Relaxed point defects in CdMgPtO4 (P4122)

Each is one defect in a periodic cell, named by the atoms that it adds and removes. Nearby atoms may have rearranged, and its site needn't be the most stable one. Unless it was free, the lattice is the bulk crystal's, which may come from another functional.

One interstitial Mg atom (Cd16Mg17O64Pt16, charge +1, atomic moments summing to 0.8 μB), loosely relaxed in r2SCAN:
113
Lattice="-12.432 0 0 0 -12.432 0 -6.216 -6.216 8.8124" pbc="T T T"
Mg -12.444 -10.932 0.047
Pt -9.298 -10.847 0.033
Mg -6.188 -4.783 0.002
Pt -3.092 -4.754 0.001
Mg -12.422 -4.719 0.025
Pt -9.291 -4.739 0.021
O -7.778 -12.181 0.126
O -1.603 -12.223 0.138
O -1.569 -9.497 0.229
O -7.864 -9.348 0.2
O -7.906 -6.255 0.182
O -1.542 -6.125 0.166
O -7.722 -3.377 0.175
O -1.569 -3.382 0.182
Mg -9.435 -7.706 0.489
Cd -12.143 -7.722 0.554
Cd -4.682 -7.795 1.119
Cd -10.849 -1.551 1.083
Cd -4.648 -1.577 1.062
O -2.923 -10.889 2.018
O -9.059 -10.831 2.044
O -6.392 -10.788 2.044
O -9.048 -4.677 2.036
O -2.897 -4.677 2.031
O -12.679 -10.83 2.096
O -12.644 -4.678 2.074
O -6.388 -4.669 2.051
Mg -13.953 -12.448 2.189
Mg -7.673 -12.42 2.181
Pt -13.961 -3.144 2.194
Pt -7.697 -3.132 2.185
O -9.036 -14.017 2.314
O -6.381 -14.043 2.327
Pt -14.039 -9.347 2.29
Pt -7.72 -9.292 2.257
Mg -14.013 -6.213 2.33
Mg -7.664 -6.209 2.329
O -12.643 -1.622 2.269
O -2.883 -14.041 2.38
O -9.115 -7.778 2.406
O -6.384 -7.799 2.431
O -12.728 -7.841 2.528
O -2.954 -7.805 2.468
Cd -4.672 -10.874 3.331
Cd -10.875 -10.823 3.257
Cd -10.857 -4.752 3.273
Cd -4.659 -4.701 3.333
O -13.978 -15.332 4.213
O -7.754 -15.334 4.208
O -7.78 -12.64 4.237
Mg -12.369 -13.951 4.277
Pt -9.292 -13.977 4.316
O -14.007 -12.668 4.252
O -14.075 -9.137 4.303
O -7.782 -9.119 4.268
O -7.814 -6.438 4.348
Pt -15.517 -13.988 4.396
Mg -6.19 -13.95 4.382
O -10.791 -12.631 4.427
Pt -9.341 -7.764 4.441
O -14.069 -6.433 4.368
O -10.804 -15.362 4.496
O -4.596 -12.656 4.536
Pt -15.578 -7.761 4.49
Mg -12.457 -7.741 4.503
Mg -6.216 -7.73 4.497
O -4.629 -15.346 4.605
O -10.869 -9.116 4.614
O -10.845 -6.441 4.59
O -4.637 -6.41 4.631
O -4.667 -9.123 4.656
Cd -13.986 -10.931 5.52
Cd -7.728 -10.917 5.52
Cd -7.725 -4.651 5.537
Cd -13.989 -4.649 5.533
O -12.096 -14.029 6.28
O -9.565 -14.007 6.306
O -15.713 -13.992 6.439
O -9.548 -7.825 6.449
Pt -10.856 -15.57 6.527
O -6.006 -14.016 6.477
Mg -10.88 -12.415 6.518
O -15.769 -7.799 6.51
O -12.219 -7.849 6.524
Pt -17.086 -15.508 6.624
Mg -4.692 -12.431 6.576
Pt -10.896 -9.362 6.629
O -5.994 -7.827 6.56
Mg -10.927 -6.235 6.634
O -12.213 -17.04 6.738
Pt -17.106 -9.349 6.67
Mg -17.134 -6.201 6.679
O -9.525 -17.099 6.785
O -15.75 -17.036 6.829
O -5.993 -16.998 6.823
O -15.753 -10.9 6.815
O -12.224 -10.892 6.751
O -9.516 -10.891 6.788
O -5.991 -10.877 6.803
Cd -13.75 -13.984 7.427
Cd -7.914 -14.023 7.546
Cd -13.967 -7.773 7.771
Cd -7.782 -7.79 7.751
O -10.853 -15.733 8.567
O -10.823 -12.305 8.626
O -10.846 -9.603 8.64
O -17.034 -18.385 8.738
O -10.844 -18.442 8.676
O -16.952 -15.542 8.682
O -16.948 -12.447 8.698
O -17.038 -9.597 8.686
Mg -12.412 -17.108 8.802
Pt -9.328 -17.108 8.808

One interstitial Cd atom (Cd17Mg16O64Pt16, charge +2), loosely relaxed in r2SCAN:
113
Lattice="-12.432 0 0 0 -12.432 0 -6.216 -6.216 8.8124" pbc="T T T"
Mg -12.435 -10.928 0.017
Pt -9.306 -10.894 0.026
Mg -6.168 -10.94 0.037
Mg -6.162 -4.66 0.016
Pt -3.084 -4.666 0.02
O -7.794 -12.199 0.146
O -1.594 -12.242 0.136
Mg -12.425 -4.721 0.055
Pt -9.294 -4.602 0.062
O -1.582 -9.564 0.202
O -7.797 -9.497 0.174
O -1.587 -6.019 0.163
O -7.746 -5.888 0.209
O -7.782 -3.257 0.211
O -1.545 -3.326 0.233
Cd -4.731 -7.757 1.059
Cd -10.839 -1.525 1.121
Cd -4.63 -1.53 1.11
Cd -11.124 -7.807 1.329
O -2.92 -10.937 2
O -9.093 -10.839 2.034
O -12.642 -10.839 2.072
O -6.409 -10.781 2.073
O -12.644 -4.677 2.115
O -9.068 -4.566 2.075
O -2.879 -4.647 2.051
O -6.371 -4.543 2.087
Mg -13.919 -12.453 2.197
Mg -7.688 -12.395 2.226
Pt -1.615 -9.396 2.23
Pt -7.743 -9.292 2.233
Mg -1.594 -6.263 2.193
Pt -13.935 -3.132 2.239
Pt -7.704 -3.042 2.229
O -12.608 -14.047 2.34
O -9.122 -7.745 2.348
Mg -7.657 -6.109 2.295
O -6.371 -13.969 2.356
O -2.857 -14.025 2.415
O -9.06 -13.947 2.398
O -12.8 -7.86 2.437
O -2.993 -7.887 2.396
O -6.435 -7.772 2.372
Cd -10.884 -10.867 3.305
Cd -4.658 -10.874 3.322
Cd -4.648 -4.669 3.339
Cd -10.862 -4.646 3.322
O -7.728 -15.278 4.243
O -14.106 -9.206 4.25
O -7.81 -9.075 4.227
O -14.081 -6.576 4.209
O -13.959 -15.338 4.293
Mg -12.322 -13.875 4.345
O -13.985 -12.652 4.269
O -7.75 -12.589 4.284
O -7.832 -6.394 4.301
Pt -15.505 -13.959 4.41
Pt -9.255 -13.922 4.413
Mg -6.176 -13.905 4.416
Pt -3.182 -7.827 4.417
Pt -9.349 -7.721 4.403
Mg -6.238 -7.705 4.446
Mg -12.484 -7.807 4.452
O -10.894 -6.429 4.526
O -10.779 -15.285 4.568
O -4.62 -15.31 4.609
O -10.757 -12.589 4.554
O -4.563 -12.626 4.569
O -10.866 -9.094 4.589
O -4.721 -9.135 4.643
O -4.628 -6.426 4.574
Cd -14.022 -4.905 5.325
Cd -7.744 -10.849 5.532
Cd -7.74 -4.626 5.521
Cd -13.975 -10.947 5.583
O -12.097 -13.961 6.434
O -9.469 -13.999 6.43
O -15.782 -7.797 6.444
O -9.543 -7.761 6.408
O -15.71 -14.013 6.468
O -5.982 -14.009 6.495
O -12.237 -7.804 6.48
O -6.027 -7.811 6.508
Pt -10.814 -15.51 6.581
Pt -4.675 -15.521 6.616
Mg -10.872 -12.377 6.625
Mg -4.723 -12.384 6.605
Pt -10.883 -9.301 6.619
Mg -10.937 -6.209 6.588
Mg -4.716 -6.219 6.628
O -12.287 -16.95 6.714
Pt -4.707 -9.324 6.661
O -9.537 -17.092 6.772
O -15.684 -17.014 6.798
O -5.985 -17.025 6.774
Cd -13.768 -15.119 6.797
O -12.199 -10.807 6.77
O -9.51 -10.816 6.813
O -6.017 -10.845 6.819
O -15.759 -10.84 6.856
Cd -7.735 -13.993 7.749
Cd -7.788 -7.786 7.728
Cd -13.994 -7.737 7.707
O -10.844 -18.449 8.637
O -10.84 -15.759 8.6
O -10.817 -9.511 8.639
O -17.028 -18.416 8.684
O -17.013 -15.682 8.659
Cd -15.131 -13.772 8.664
O -16.952 -12.291 8.742
O -10.806 -12.199 8.682
O -17.09 -9.538 8.683
Pt -9.322 -17.139 8.793

One interstitial Cd atom (Cd17Mg16O64Pt16, charge +1, atomic moments summing to 0.9 μB), loosely relaxed in r2SCAN:
113
Lattice="-12.432 0 0 0 -12.432 0 -6.216 -6.216 8.8124" pbc="T T T"
Pt -9.32 -10.91 0.014
Mg -6.183 -10.923 0.018
Mg -0.011 -10.941 0.012
Mg -6.158 -4.663 0.026
Pt -3.087 -4.673 0.021
O -7.792 -12.204 0.134
O -1.606 -12.237 0.127
O -7.808 -9.512 0.147
Mg -12.418 -4.738 0.061
Pt -9.289 -4.606 0.078
O -1.585 -9.563 0.2
O -1.59 -6.027 0.166
O -7.736 -5.878 0.244
O -7.774 -3.259 0.218
O -1.539 -3.341 0.215
Cd -4.737 -7.76 1.069
Cd -10.832 -1.536 1.123
Cd -4.626 -1.52 1.098
Cd -11.09 -7.844 1.328
O -2.921 -10.927 1.996
O -9.081 -10.838 2.02
O -12.646 -10.84 2.07
O -6.387 -10.793 2.055
O -12.639 -4.687 2.115
O -2.878 -4.652 2.051
O -9.06 -4.561 2.09
O -6.361 -4.543 2.106
Mg -13.927 -12.456 2.183
Mg -7.677 -12.385 2.216
Pt -1.61 -9.39 2.227
Pt -7.723 -9.298 2.247
Mg -1.583 -6.261 2.197
Pt -13.933 -3.132 2.22
Pt -7.691 -3.039 2.234
O -12.607 -14.045 2.325
Mg -7.65 -6.118 2.315
O -6.363 -13.965 2.357
O -2.843 -14.03 2.351
O -9.048 -13.943 2.392
O -12.783 -7.858 2.43
O -2.986 -7.878 2.398
O -6.413 -7.767 2.404
O -9.112 -7.746 2.379
Cd -4.661 -10.876 3.32
Cd -10.868 -10.847 3.283
Cd -10.866 -4.649 3.322
Cd -4.636 -4.66 3.359
O -7.724 -15.267 4.247
O -13.981 -12.631 4.242
O -14.096 -9.199 4.249
O -14.08 -6.563 4.218
O -13.96 -15.327 4.267
Mg -12.328 -13.864 4.327
O -7.744 -12.58 4.281
O -7.818 -9.058 4.301
O -7.83 -6.391 4.319
Pt -15.512 -13.943 4.395
Pt -9.251 -13.908 4.405
Mg -6.168 -13.896 4.422
Mg -12.481 -7.794 4.449
Pt -3.177 -7.826 4.42
Pt -9.35 -7.716 4.426
O -10.752 -12.575 4.533
Mg -6.243 -7.714 4.463
O -10.907 -6.42 4.529
O -10.773 -15.275 4.551
O -4.62 -15.301 4.619
O -4.573 -12.608 4.582
O -10.87 -9.091 4.593
O -4.713 -9.139 4.649
O -4.629 -6.432 4.577
Cd -14.06 -4.873 5.326
Cd -7.736 -10.845 5.543
Cd -7.75 -4.617 5.519
Cd -13.976 -10.952 5.574
O -9.469 -13.989 6.421
O -12.084 -13.947 6.394
O -15.782 -7.802 6.446
O -9.56 -7.753 6.431
O -15.727 -14.022 6.485
O -5.987 -14.009 6.504
O -12.244 -7.805 6.48
O -6.022 -7.824 6.519
Pt -10.815 -15.504 6.563
Pt -4.693 -15.537 6.626
Mg -10.872 -12.372 6.613
Mg -4.708 -12.401 6.62
Pt -10.889 -9.302 6.622
Mg -10.953 -6.199 6.582
Mg -4.729 -6.228 6.634
O -12.282 -16.951 6.681
Pt -17.131 -9.334 6.667
O -15.734 -17.061 6.783
O -9.544 -17.088 6.769
O -6.014 -17.052 6.773
Cd -13.757 -15.088 6.805
O -6.004 -10.861 6.829
O -12.206 -10.811 6.774
O -9.514 -10.818 6.814
O -15.749 -10.849 6.869
Cd -7.739 -13.996 7.748
Cd -7.791 -7.789 7.729
Cd -13.998 -7.742 7.709
O -10.858 -18.435 8.627
O -10.846 -15.747 8.585
O -10.821 -9.516 8.642
O -17.055 -18.445 8.686
O -17.055 -15.728 8.671
Cd -15.099 -13.769 8.653
O -10.809 -12.207 8.679
O -17.089 -9.548 8.688
Pt -9.333 -17.13 8.79
O -16.952 -12.29 8.772

One interstitial Pt atom (Cd16Mg16O64Pt17, charge +2), loosely relaxed in r2SCAN:
113
Lattice="-12.432 0 0 0 -12.432 0 -6.216 -6.216 8.8124" pbc="T T T"
Pt -3.107 -10.903 0.004
Mg -0.032 -10.9 0.039
Pt -9.309 -10.828 0.003
Mg -0.032 -4.752 0.029
Pt -3.105 -4.716 0.001
O -1.58 -12.208 0.134
O -7.819 -12.147 0.113
O -7.916 -6.235 0.143
O -7.801 -3.404 0.138
O -1.589 -9.529 0.231
O -7.893 -9.31 0.234
O -1.599 -6.052 0.173
O -1.559 -3.376 0.164
Cd -4.651 -1.562 1.043
Cd -10.83 -1.541 1.036
Cd -4.734 -7.781 1.097
Cd -11.04 -7.687 1.807
O -2.907 -10.901 2.023
O -9.103 -10.809 2.027
O -6.436 -10.762 2.005
O -9.087 -4.7 2.018
O -6.431 -4.679 2.007
O -2.903 -4.634 2.021
O -12.652 -10.781 2.091
O -12.624 -4.7 2.08
Mg -13.913 -12.441 2.17
Mg -7.707 -12.406 2.163
Pt -13.93 -3.137 2.165
Pt -7.736 -3.141 2.151
O -6.431 -1.611 2.245
O -2.824 -1.597 2.244
O -9.061 -14.015 2.32
Pt -7.746 -9.283 2.295
Pt -1.635 -9.341 2.258
Mg -1.628 -6.2 2.263
O -12.598 -1.619 2.254
Mg -7.687 -6.211 2.356
O -12.877 -7.78 2.513
O -6.406 -7.797 2.452
O -3.005 -7.818 2.45
O -9.066 -7.737 2.605
Cd -10.876 -10.846 3.315
Cd -4.699 -10.811 3.266
Cd -10.864 -4.707 3.322
Cd -4.691 -4.729 3.279
O -13.985 -15.298 4.183
O -7.74 -15.341 4.161
Mg -12.295 -13.953 4.247
Pt -3.136 -13.97 4.244
O -7.769 -12.619 4.202
Pt -9.248 -13.974 4.343
Mg -6.211 -13.942 4.305
O -14.001 -12.687 4.251
O -14.103 -9.125 4.279
O -7.764 -9.118 4.326
O -14.115 -6.41 4.342
O -4.644 -12.635 4.395
O -7.796 -6.419 4.421
O -10.75 -15.355 4.532
O -4.679 -15.341 4.494
O -10.74 -12.629 4.468
Pt -3.177 -7.752 4.472
Mg -6.221 -7.723 4.518
O -10.88 -9.085 4.631
Pt -9.309 -7.752 4.567
Mg -12.547 -7.726 4.556
O -10.865 -6.463 4.583
O -4.659 -6.401 4.618
O -4.686 -9.12 4.657
Cd -13.987 -10.898 5.485
Cd -7.733 -10.941 5.535
Cd -13.977 -4.63 5.498
Cd -7.725 -4.598 5.555
O -15.823 -13.946 6.199
O -11.966 -13.998 6.299
O -9.417 -14.042 6.364
O -6.024 -14.016 6.372
Pt -4.678 -15.498 6.529
Mg -10.789 -12.42 6.549
Mg -4.745 -12.424 6.468
O -15.792 -7.797 6.496
Pt -10.787 -15.563 6.557
Pt -10.93 -9.358 6.649
O -12.262 -7.841 6.557
O -9.608 -7.815 6.571
O -5.988 -7.825 6.579
O -12.207 -16.997 6.726
O -12.232 -10.925 6.73
Pt -17.115 -9.355 6.666
Mg -10.952 -6.225 6.654
Mg -4.71 -6.185 6.657
O -9.518 -17.123 6.8
O -15.746 -17.022 6.792
O -5.988 -16.981 6.825
O -15.761 -10.914 6.791
O -9.521 -10.852 6.793
O -5.993 -10.891 6.815
Cd -13.835 -13.828 6.882
Cd -7.7 -13.999 7.724
Cd -14.021 -7.756 7.778
Cd -7.78 -7.776 7.76
O -10.83 -15.739 8.586
O -16.906 -15.496 8.587
O -10.817 -12.274 8.639
O -17.031 -18.352 8.713
O -10.857 -18.414 8.69
O -16.881 -12.482 8.658
O -17.049 -9.629 8.681
O -10.874 -9.603 8.65
Mg -12.408 -17.086 8.78
Pt -15.485 -13.996 8.802
Pt -15.526 -10.962 8.811
Mg -12.405 -10.998 8.786

One interstitial Pt atom (Cd16Mg16O64Pt17, charge +1, atomic moments summing to 0.9 μB), loosely relaxed in r2SCAN:
113
Lattice="-12.432 0 0 0 -12.432 0 -6.216 -6.216 8.8124" pbc="T T T"
Mg -6.183 -10.898 0.006
Pt -3.099 -10.879 0.008
Pt -9.364 -7.645 0.018
Mg -12.421 -4.781 0.024
Pt -3.105 -4.714 0
O -7.797 -12.158 0.123
O -1.567 -12.182 0.134
O -1.576 -9.506 0.223
O -7.941 -6.159 0.154
O -1.597 -6.044 0.151
O -7.783 -3.364 0.15
O -1.549 -3.382 0.15
O -7.965 -9.276 0.262
Cd -4.649 -1.558 1.048
Cd -10.829 -1.531 1.046
Cd -4.739 -7.775 1.116
Cd -11.004 -8.489 1.855
O -2.879 -10.875 2.022
O -9.132 -10.795 2.031
O -6.419 -10.771 2.017
O -6.442 -4.668 2.014
O -9.097 -4.644 2.016
O -2.879 -4.638 2.015
O -12.566 -10.701 2.067
O -12.622 -4.668 2.072
Pt -13.923 -3.122 2.149
Mg -13.89 -12.416 2.159
Mg -7.708 -12.392 2.168
Mg -13.995 -6.203 2.224
Pt -7.727 -3.115 2.161
O -2.812 -1.568 2.22
O -9.062 -13.995 2.337
O -6.423 -14.015 2.252
Pt -7.739 -9.279 2.324
Pt -1.606 -9.305 2.255
Mg -7.735 -6.204 2.319
O -12.591 -1.603 2.264
O -2.98 -7.806 2.434
O -12.789 -7.765 2.477
O -6.414 -7.775 2.458
O -9.097 -7.768 2.618
Cd -4.676 -10.804 3.266
Cd -10.868 -4.746 3.304
Cd -4.685 -4.709 3.254
Cd -10.845 -10.933 3.415
O -13.978 -15.294 4.173
O -7.728 -15.318 4.171
Pt -3.105 -13.944 4.236
O -13.974 -12.644 4.193
O -7.785 -12.607 4.213
Mg -12.339 -13.951 4.281
Mg -6.19 -13.912 4.298
O -14.081 -9.12 4.277
O -14.089 -6.424 4.299
O -4.643 -15.305 4.429
Pt -9.252 -13.983 4.36
O -4.61 -12.609 4.412
O -7.774 -9.091 4.384
O -7.814 -6.395 4.396
O -10.759 -15.364 4.54
O -10.764 -12.676 4.529
Mg -12.515 -7.706 4.535
Mg -6.232 -7.697 4.506
Pt -3.164 -7.746 4.453
O -10.876 -9.083 4.635
O -4.684 -9.094 4.631
Pt -9.314 -7.732 4.582
O -10.87 -6.429 4.635
O -4.645 -6.388 4.593
Cd -13.996 -4.671 5.443
Cd -13.989 -10.938 5.501
Cd -7.751 -4.59 5.538
Cd -7.74 -10.927 5.554
O -15.765 -13.979 6.198
O -12.042 -14.003 6.328
O -6.01 -13.992 6.346
O -9.43 -14.041 6.381
Pt -4.688 -15.497 6.483
Mg -4.696 -12.415 6.489
O -15.794 -7.773 6.474
Pt -10.805 -15.544 6.563
Mg -10.845 -12.434 6.595
Pt -4.696 -9.326 6.642
O -12.262 -7.825 6.554
O -9.609 -7.794 6.599
O -6.006 -7.798 6.551
Mg -4.722 -6.177 6.637
O -12.23 -10.898 6.732
Pt -10.933 -9.344 6.662
Mg -10.956 -6.209 6.666
O -9.529 -17.104 6.806
O -15.743 -17.022 6.775
O -12.259 -16.951 6.752
O -6.008 -16.987 6.786
O -15.763 -10.857 6.784
O -9.545 -10.86 6.794
O -5.984 -10.875 6.789
Cd -13.843 -14.505 7.041
Cd -7.672 -13.988 7.703
Cd -7.769 -7.766 7.77
Cd -14.028 -7.745 7.766
O -16.935 -15.511 8.545
O -10.842 -15.728 8.597
O -16.949 -12.351 8.65
O -17.071 -18.385 8.681
O -10.843 -18.403 8.694
O -10.829 -12.266 8.662
O -17.075 -9.571 8.652
O -10.88 -9.601 8.66
Pt -15.544 -17.06 8.805
Mg -6.237 -17.107 8.799
Mg -12.438 -11 8.783
Pt -15.542 -10.9 8.806

O in place of one Mg atom (Cd16Mg15O65Pt16, charge +2), loosely relaxed in r2SCAN:
112
Lattice="-12.432 0 0 0 -12.432 0 -6.216 -6.216 8.8124" pbc="T T T"
Pt -9.273 -10.907 0.005
Mg -6.215 -10.917 -0.001
Pt -9.321 -4.68 0.012
Mg -6.219 -4.705 -0.001
O -1.733 -12.214 0.099
O -7.814 -6.008 0.149
O -1.608 -5.999 0.134
O -7.775 -12.231 0.156
O -7.78 -9.532 0.19
O -1.743 -9.474 0.194
O -7.789 -3.322 0.203
O -1.584 -3.313 0.172
Cd -10.878 -7.759 1.111
Cd -4.675 -7.745 1.098
Cd -10.89 -1.581 1.143
Cd -4.691 -1.553 1.091
O -9.08 -10.852 2.02
O -2.916 -10.864 2.009
O -12.665 -10.801 1.954
O -9.108 -4.634 2.031
O -2.898 -4.635 2.009
O -6.406 -10.82 2.071
O -12.647 -4.602 2.057
O -6.42 -4.61 2.077
Mg -13.959 -12.432 2.173
Mg -7.692 -12.433 2.223
Pt -7.731 -9.313 2.214
Pt -1.549 -9.335 2.155
Mg -13.943 -6.211 2.192
Mg -7.717 -6.208 2.217
Pt -7.749 -3.111 2.22
Pt -1.548 -3.102 2.192
O -12.665 -14.014 2.316
O -12.652 -7.831 2.304
O -9.093 -14.003 2.39
O -6.413 -14.049 2.367
O -2.91 -14.005 2.377
O -9.093 -7.786 2.392
O -6.412 -7.804 2.359
O -2.89 -7.813 2.385
Cd -10.875 -10.879 3.251
Cd -4.671 -10.892 3.336
Cd -10.895 -4.663 3.302
Cd -4.66 -4.67 3.307
O -14.017 -15.321 4.208
O -7.799 -15.329 4.25
O -14.052 -12.629 4.242
O -13.999 -9.125 4.18
O -7.781 -9.095 4.233
O -14.024 -6.43 4.249
O -7.813 -12.645 4.283
O -7.802 -6.412 4.3
Pt -9.332 -13.96 4.403
Pt -3.121 -13.975 4.403
Mg -12.452 -13.929 4.392
Mg -6.218 -13.95 4.431
Pt -15.529 -7.756 4.407
Mg -12.431 -7.73 4.382
Pt -9.319 -7.744 4.407
Mg -6.199 -7.72 4.419
O -10.846 -12.627 4.507
O -10.834 -6.426 4.529
O -10.872 -15.309 4.577
O -4.652 -15.345 4.631
O -4.627 -12.651 4.563
O -10.849 -9.113 4.561
O -4.629 -9.108 4.6
O -4.601 -6.416 4.57
Cd -13.991 -10.882 5.505
Cd -7.755 -10.878 5.508
Cd -13.979 -4.671 5.477
Cd -7.781 -4.665 5.549
O -15.765 -14.046 6.425
O -9.563 -13.997 6.418
O -15.733 -7.802 6.428
O -12.234 -7.826 6.446
O -9.553 -7.783 6.424
O -5.998 -14.058 6.507
O -12.242 -14.017 6.451
O -5.984 -7.805 6.49
Pt -10.922 -15.524 6.596
Mg -10.936 -12.419 6.59
Mg -4.707 -12.436 6.621
Pt -10.901 -9.324 6.591
Pt -4.667 -9.328 6.617
Mg -17.111 -6.237 6.645
Mg -10.953 -6.214 6.589
O -12.242 -17.036 6.74
Pt -17.104 -15.565 6.657
O -12.231 -10.823 6.735
O -15.736 -17.092 6.798
O -9.567 -17.055 6.788
O -15.751 -10.861 6.803
O -9.542 -10.848 6.779
O -6.002 -10.83 6.752
O -5.993 -17.04 6.873
Cd -13.98 -13.967 7.714
Cd -7.775 -13.946 7.686
Cd -13.963 -7.773 7.72
Cd -7.755 -7.79 7.669
O -16.942 -15.747 8.627
O -10.88 -15.746 8.622
O -17.068 -9.538 8.637
O -10.863 -9.534 8.609
O -16.856 -18.491 8.691
O -10.851 -18.443 8.653
O -17.042 -12.227 8.682
O -10.835 -12.218 8.66
O -6.244 -17.294 8.775
Pt -9.372 -17.098 8.801
Pt -9.331 -10.89 8.798
Mg -6.215 -10.922 8.81

O in place of one Mg atom (Cd16Mg15O65Pt16, charge -2), loosely relaxed in r2SCAN:
112
Lattice="-12.432 0 0 0 -12.432 0 -6.216 -6.216 8.8124" pbc="T T T"
Mg -6.237 -10.877 0.011
Mg -12.423 -4.707 -0.001
Pt -9.309 -4.687 0.023
Mg -6.193 -4.686 0.018
Pt -3.083 -4.656 0.002
Pt -3.201 -10.9 0.074
O -1.58 -6.005 0.118
O -7.744 -12.225 0.153
O -7.781 -9.494 0.198
O -7.781 -5.993 0.168
O -7.773 -3.32 0.197
O -1.55 -3.292 0.183
O -2.025 -12.447 0.341
O -1.735 -9.523 0.261
Cd -10.918 -7.867 1.06
Cd -4.659 -7.726 1.115
Cd -10.899 -1.52 1.116
Cd -4.581 -1.502 1.108
O -9.084 -10.867 2.001
O -9.094 -4.629 2.05
O -2.876 -4.633 2.025
O -6.427 -10.813 2.08
O -2.952 -10.827 2.088
O -12.627 -4.618 2.059
O -6.402 -4.619 2.081
Mg -13.938 -12.403 2.23
Mg -7.692 -12.437 2.196
Pt -13.998 -9.325 2.239
Pt -7.759 -9.311 2.209
Mg -13.929 -6.221 2.184
Mg -7.72 -6.215 2.207
Pt -13.951 -3.099 2.213
Pt -7.724 -3.099 2.219
O -12.746 -10.845 2.322
O -12.638 -7.82 2.345
O -6.427 -7.805 2.347
O -12.623 -14.026 2.365
O -9.083 -14 2.4
O -6.379 -14.031 2.354
O -9.13 -7.786 2.38
O -2.898 -7.742 2.376
O -2.876 -14.023 2.457
Cd -10.874 -10.852 3.244
Cd -4.706 -10.912 3.343
Cd -10.89 -4.654 3.306
Cd -4.655 -4.677 3.342
O -13.963 -15.313 4.243
O -7.771 -15.318 4.244
O -7.809 -9.106 4.233
O -7.818 -6.432 4.245
O -14.003 -12.64 4.31
O -7.776 -12.629 4.273
O -13.991 -9.08 4.267
O -14.029 -6.419 4.254
Pt -15.5 -13.963 4.449
Mg -12.401 -13.9 4.411
Pt -9.296 -13.947 4.42
Mg -6.185 -13.948 4.423
Pt -3.108 -7.754 4.397
Mg -12.433 -7.723 4.41
Pt -9.337 -7.744 4.41
Mg -6.216 -7.733 4.399
O -10.79 -12.602 4.542
O -4.625 -6.456 4.529
O -10.837 -15.303 4.592
O -4.598 -15.297 4.559
O -4.59 -12.646 4.588
O -10.862 -9.096 4.605
O -4.631 -9.125 4.583
O -10.839 -6.398 4.568
Cd -13.941 -10.865 5.496
Cd -7.748 -10.875 5.524
Cd -13.977 -4.674 5.486
Cd -8.023 -4.693 5.46
O -5.841 -4.582 6.137
O -9.519 -13.987 6.446
O -5.999 -7.914 6.435
O -15.756 -7.828 6.402
O -9.537 -7.761 6.434
O -15.716 -13.974 6.486
O -12.212 -13.961 6.461
O -5.982 -14.04 6.486
O -12.249 -7.807 6.484
Pt -17.051 -15.538 6.587
Pt -10.918 -15.498 6.626
Mg -10.896 -12.398 6.612
Pt -4.657 -9.368 6.602
Pt -10.891 -9.296 6.626
Mg -17.115 -12.451 6.651
Mg -4.776 -6.263 6.654
Mg -10.974 -6.21 6.654
O -15.727 -17.096 6.761
O -12.258 -16.999 6.754
O -15.714 -10.891 6.816
O -5.989 -10.876 6.751
O -12.21 -10.816 6.773
O -9.525 -10.825 6.796
O -9.642 -17.063 6.859
O -6.677 -5.267 7.21
Cd -13.938 -13.954 7.734
Cd -14.032 -7.741 7.732
Cd -7.675 -7.602 7.699
Cd -7.722 -14.07 7.761
O -16.976 -15.775 8.571
O -10.915 -15.685 8.634
O -17.063 -9.557 8.633
O -16.745 -6.2 8.57
O -10.953 -18.423 8.695
O -17.038 -12.235 8.715
O -10.818 -12.196 8.677
O -10.84 -9.518 8.651
Pt -15.493 -17.136 8.779
